Relaxed point defects in CuAl5Mo2 (P-4m2)

Each is one defect in a periodic cell, named by the atoms that it adds and removes. Nearby atoms may have rearranged, and its site needn't be the most stable one. Unless it was free, the lattice is the bulk crystal's, which may come from another functional.

One interstitial H atom (Al10Cu2HMo4), relaxed in r2SCAN with the lattice free:
17
Lattice="-3.7359 -3.6856 0 -3.7359 3.6856 0 0 11.0568 -8.4557" pbc="T T T"
Al -3.801 9.237 -6.515
Al -3.801 5.552 -6.447
Mo -5.669 7.394 -6.332
Mo -1.933 7.394 -6.332
Al -3.801 3.702 -4.282
Al -5.673 5.552 -4.282
Al -1.929 5.552 -4.282
Al -3.801 7.401 -4.282
Mo -3.801 1.866 -2.231
Mo -3.801 5.552 -2.242
Al -5.669 3.709 -2.01
Al -1.933 3.709 -2.01
H -3.801 -1.82 -0.429
Cu -3.801 0.042 -0.039
Cu -0.065 0.004 -0.039
Al -5.569 1.866 -0.01
Al -2.033 1.866 -0.01
